Relaxed structures from a DFT study of one Mo atom on free-standing monolayer 1T-HfSe2 with two Se vacancies, one in each face and as close as they can be

They can include metastable forms and reference structures, such as a clean host or a free molecule. Learned potentials proposed many of the starting structures, and made any amorphous part.

A slab (Hf16MoSe30), relaxed in r2SCAN+rVV10:
47
Lattice="15.019 0 0 -7.5095 13.0068 0 0 0 17" pbc="T T F"
Se 12.068 2.727 6.776
Se 1.003 2.782 6.77
Se 10.251 5.943 6.842
Se -0.936 5.984 6.823
Se 8.374 9.125 6.777
Se -2.817 9.241 6.824
Se -4.619 12.52 6.772
Se 2.872 6.018 6.932
Se -0.883 12.521 6.932
Se 8.412 2.689 7.001
Se 6.514 5.976 7.001
Se 1.007 9.278 6.951
Se 4.591 2.675 7.055
Se 4.71 9.394 7.065
Se 2.961 12.426 7.063
Hf -0.92 1.794 8.212
Hf -6.434 11.348 8.214
Hf 12.157 4.903 8.345
Hf 10.306 8.111 8.346
Hf 0.931 4.902 8.403
Hf -0.943 8.152 8.351
Hf -2.82 11.401 8.404
Hf 6.485 1.653 8.549
Hf 10.367 1.651 8.518
Hf 4.652 4.825 8.549
Hf 8.395 4.87 8.497
Hf 2.831 8.096 8.527
Hf 6.593 8.187 8.517
Hf 0.896 11.445 8.526
Hf 2.495 1.467 8.587
Hf 4.567 11.333 8.874
Mo 14.983 0.006 9.883
Se -0.948 3.789 9.902
Se -2.828 7.062 9.912
Se -4.723 10.326 9.903
Se 4.566 0.492 10.031
Se 12.377 0.665 10.044
Se 2.687 3.746 10.031
Se 10.369 3.847 10.014
Se 0.891 7.056 9.986
Se 8.495 7.092 10.014
Se -0.974 10.287 9.987
Se 6.743 10.424 10.043
Se 8.45 0.569 10.082
Se 6.563 3.814 10.111
Se 4.696 7.069 10.082
Se 2.734 10.274 10.23

A slab (Hf16MoSe30, net moment 2 μB), relaxed in r2SCAN+rVV10:
47
Lattice="15.019 0 0 -7.5095 13.0068 0 0 0 17" pbc="T T F"
Se 1.294 3.049 6.383
Se 12.003 2.791 6.869
Se 4.809 2.825 7.02
Se 8.283 2.803 7.016
Se -0.967 6.063 7.03
Se 2.905 6.073 7.141
Se 10.201 6.053 7.139
Se -4.862 12.293 7.116
Se -0.934 12.445 7.149
Se -2.891 9.199 7.178
Se 0.989 9.224 7.25
Se 6.505 6.027 7.292
Se 4.708 9.218 7.427
Se 8.298 9.362 7.41
Se 3.086 12.415 7.476
Hf -0.616 2.226 7.885
Hf 2.654 1.673 8.247
Hf 10.072 1.812 8.42
Hf 0.944 4.806 8.51
Hf 12.192 4.866 8.524
Hf 6.406 1.64 8.712
Hf 8.37 4.954 8.747
Hf -0.965 8.087 8.699
Hf -2.845 11.406 8.677
Hf 4.587 4.784 8.777
Hf 10.314 8.143 8.756
Hf 0.879 11.38 8.773
Hf 2.705 7.968 8.887
Hf 6.547 8.066 9.01
Hf -6.546 11.461 8.994
Hf 4.592 11.06 9.135
Se 13.853 0.083 9.282
Mo 0.735 1.804 10.016
Se 4.487 0.597 10.11
Se -0.995 3.746 10.069
Se 10.362 3.707 10.146
Se 8.466 0.644 10.17
Se 2.672 3.604 10.189
Se -2.844 6.994 10.235
Se 6.537 3.76 10.297
Se 0.809 6.918 10.295
Se -1 10.317 10.266
Se 4.595 6.921 10.429
Se 8.515 6.963 10.411
Se -4.686 10.367 10.4
Se 2.669 10.239 10.534
Se 6.606 10.127 10.617

A slab (Hf16MoSe30), relaxed in r2SCAN+rVV10:
47
Lattice="15.019 0 0 -7.5095 13.0068 0 0 0 17" pbc="T T F"
Se 0.906 2.699 6.835
Se 12.13 2.685 6.826
Se -0.953 5.963 6.847
Se -2.825 9.204 6.847
Se 8.388 9.166 6.826
Se -4.722 12.446 6.835
Se 4.685 2.708 6.888
Se 8.421 2.686 6.923
Se 2.853 6.007 6.91
Se 6.534 5.953 6.923
Se 10.303 5.951 6.85
Se 0.979 9.239 6.931
Se -0.883 12.478 6.91
Se 4.71 9.358 7.024
Se 2.948 12.41 7.024
Hf 2.835 1.64 8.321
Hf -0.983 1.7 8.383
Hf 0.92 4.883 8.387
Hf 8.423 4.865 8.45
Hf 12.167 4.885 8.406
Hf -0.93 8.137 8.398
Hf 10.312 8.098 8.406
Hf 8.488 11.31 8.383
Hf -2.823 11.366 8.387
Hf 6.584 1.616 8.501
Hf 10.352 1.631 8.474
Hf 4.689 4.898 8.501
Hf 2.837 8.125 8.504
Hf 6.586 8.154 8.474
Hf 0.943 11.405 8.503
Hf 4.687 11.38 8.788
Se 4.581 0.526 9.96
Se 2.744 3.708 9.96
Se -0.924 3.779 9.962
Se 6.566 3.794 10.036
Se 10.325 3.831 10
Se -2.83 7.04 9.964
Se 0.911 7.028 9.986
Se 8.478 7.031 10
Se -4.702 10.321 9.962
Se -0.97 10.285 9.985
Mo 6.952 12.688 10.045
Se 8.418 0.542 10.066
Se 4.676 7.023 10.066
Se 12.151 0.713 10.154
Se 6.691 10.17 10.154
Se 2.791 10.285 10.174

A slab (Hf16MoSe30, net moment 2 μB), relaxed in r2SCAN+rVV10:
47
Lattice="15.019 0 0 -7.5095 13.0068 0 0 0 17" pbc="T T F"
Se 1.145 3.005 6.519
Se 12.018 2.934 6.582
Se 4.73 2.702 6.847
Se -0.996 6.09 6.79
Se 2.95 6.066 6.845
Se 8.428 2.698 6.906
Se 0.967 9.218 6.872
Se 2.967 12.339 6.908
Se -1.022 12.44 6.911
Se 6.595 5.931 7.045
Se 10.219 6.06 6.97
Se -2.967 9.246 6.974
Se 4.858 9.168 7.011
Se -5.172 12.366 7.13
Se 8.357 9.195 7.225
Mo 7.258 12.77 7.741
Hf -0.895 2.235 7.881
Hf 2.771 1.728 8.207
Hf 10.457 1.613 8.254
Hf 0.97 5.069 8.278
Hf -2.846 5.048 8.389
Hf -0.948 8.244 8.4
Hf 0.981 11.422 8.391
Hf 6.574 1.552 8.486
Hf 4.69 4.843 8.509
Hf 2.807 8.152 8.485
Hf -2.924 11.373 8.519
Hf 8.467 4.777 8.579
Hf 4.81 11.187 8.623
Hf 10.292 8.097 8.688
Hf 6.556 7.963 8.751
Hf 8.321 11.029 9.089
Se 12.828 0.588 9.459
Se -0.864 3.895 9.837
Se 4.52 0.635 9.926
Se 8.572 0.563 9.932
Se 2.666 3.723 9.903
Se 10.462 3.667 9.958
Se 0.92 7.088 9.97
Se -0.94 10.368 9.984
Se 6.549 3.727 10.075
Se 4.561 6.918 10.131
Se -2.715 7.035 10.059
Se 2.794 10.308 10.061
Se 8.493 6.909 10.233
Se -4.515 10.235 10.342
Se 6.376 10.012 10.481

A slab (Hf16MoSe30, net moment 2 μB), relaxed in r2SCAN+rVV10:
47
Lattice="15.019 0 0 -7.5095 13.0068 0 0 0 17" pbc="T T F"
Se 0.848 2.897 6.675
Se 4.923 2.872 6.768
Se 2.886 6.081 6.847
Se -0.999 6.025 6.875
Se 8.523 2.652 7.042
Se 10.34 5.922 7.002
Se 6.685 6.007 6.994
Se -2.923 9.273 7.037
Se 0.901 9.271 6.995
Se -1.056 12.454 7.037
Se 12.354 2.595 7.051
Se 8.406 9.177 7.107
Se 4.739 9.337 7.139
Se 2.88 12.369 7.129
Se -5.034 12.472 7.285
Hf 2.828 1.997 8.112
Hf 0.952 4.997 8.34
Hf 4.745 4.915 8.439
Hf 6.532 1.653 8.542
Hf -2.772 4.805 8.481
Hf 2.77 8.094 8.5
Hf -0.998 8.156 8.487
Hf 10.426 1.592 8.583
Hf -0.541 1.674 8.595
Hf 8.491 4.8 8.6
Hf 10.336 8.009 8.598
Hf 0.806 11.414 8.581
Hf 6.562 8.038 8.654
Hf -2.924 11.405 8.672
Hf 8.459 11.07 8.904
Hf 4.415 11.211 8.936
Mo 1.745 0.375 9.684
Se 2.814 3.887 9.931
Se 12.477 0.504 9.991
Se 4.494 0.683 10.019
Se -0.746 3.795 10.048
Se 0.904 7.042 10.019
Se 8.415 0.574 10.109
Se 6.539 3.811 10.096
Se 10.424 3.759 10.135
Se -2.762 6.973 10.096
Se 4.619 7.022 10.103
Se -1 10.288 10.149
Se 8.467 6.973 10.177
Se -4.62 10.147 10.325
Se 2.594 10.201 10.293
Se 6.459 10.217 10.309

A slab (Hf16MoSe30, net moment 2 μB), relaxed in r2SCAN+rVV10:
47
Lattice="15.019 0 0 -7.5095 13.0068 0 0 0 17" pbc="T T F"
Se 1.122 2.991 6.52
Se 12.012 2.769 6.657
Se -0.995 6.094 6.766
Se 4.703 2.696 6.939
Se 10.212 5.969 6.942
Se 2.937 6.085 6.869
Se 0.948 9.276 6.924
Se 8.437 2.636 7.017
Se 6.578 5.915 7.03
Se -2.964 9.337 7.042
Se 4.832 9.281 7.096
Se -1.075 12.441 7.068
Se 2.977 12.369 7.074
Se 8.362 9.11 7.165
Se -5.33 12.416 7.542
Hf -0.825 1.975 7.91
Hf 0.943 5.041 8.249
Hf -2.793 4.908 8.312
Hf 2.688 1.817 8.378
Hf -0.968 8.227 8.421
Hf 10.421 1.632 8.48
Hf 4.691 4.852 8.516
Hf 2.809 8.16 8.49
Hf 0.924 11.453 8.513
Hf 6.516 1.583 8.609
Hf 8.446 4.76 8.601
Hf 10.345 7.957 8.612
Hf 6.528 7.935 8.723
Hf -2.96 11.39 8.747
Hf 4.726 11.275 8.792
Hf 8.394 10.769 9.121
Mo 0.237 0.232 9.255
Se -0.859 3.809 9.774
Se 12.67 0.637 9.869
Se 2.639 3.835 9.99
Se 10.464 3.757 10.027
Se -2.721 6.943 10.03
Se 0.902 7.073 9.954
Se 8.52 0.564 10.089
Se 4.53 0.664 10.092
Se 6.531 3.786 10.129
Se -0.93 10.306 10.094
Se 4.546 6.938 10.155
Se 8.494 6.913 10.211
Se 2.767 10.302 10.152
Se -4.519 10.069 10.419
Se 6.352 10 10.48

A slab (Hf16Se30), relaxed in r2SCAN+rVV10:
46
Lattice="15.019 0 0 -7.5095 13.0068 0 0 0 17" pbc="T T F"
Se 1.099 2.854 6.625
Se 11.963 2.854 6.626
Se 4.796 2.786 6.812
Se 8.266 2.787 6.814
Se -0.979 6.091 6.831
Se 2.859 6.041 6.889
Se 10.202 6.041 6.89
Se 6.531 5.968 7.004
Se -2.914 9.254 6.984
Se 0.956 9.254 6.983
Se -0.979 12.445 6.972
Se 4.721 9.17 7.092
Se 8.342 9.17 7.093
Se -5.032 12.452 7.24
Se 3.073 12.453 7.238
Hf -0.978 2.24 7.869
Hf 3.006 1.813 8.235
Hf 10.056 1.814 8.236
Hf -2.895 5.036 8.37
Hf 0.938 5.036 8.37
Hf -0.978 8.168 8.486
Hf -2.856 11.379 8.547
Hf 0.898 11.379 8.546
Hf 6.53 1.616 8.573
Hf 4.671 4.939 8.562
Hf 8.39 4.939 8.564
Hf 2.73 8.06 8.599
Hf 10.333 8.059 8.601
Hf 6.532 7.977 8.732
Hf 4.616 11.008 8.795
Hf 8.447 11.007 8.798
Se 6.532 12.933 8.853
Se -0.978 3.745 9.862
Se 4.561 0.646 10.023
Se 8.501 0.645 10.022
Se 2.688 3.724 9.95
Se 10.374 3.724 9.951
Se 6.531 3.802 10.103
Se -2.785 7.02 10.101
Se 0.83 7.021 10.099
Se -0.978 10.341 10.095
Se 4.579 6.949 10.226
Se 8.484 6.949 10.228
Se -4.66 10.261 10.278
Se 2.704 10.262 10.275
Se 6.53 10.054 10.375
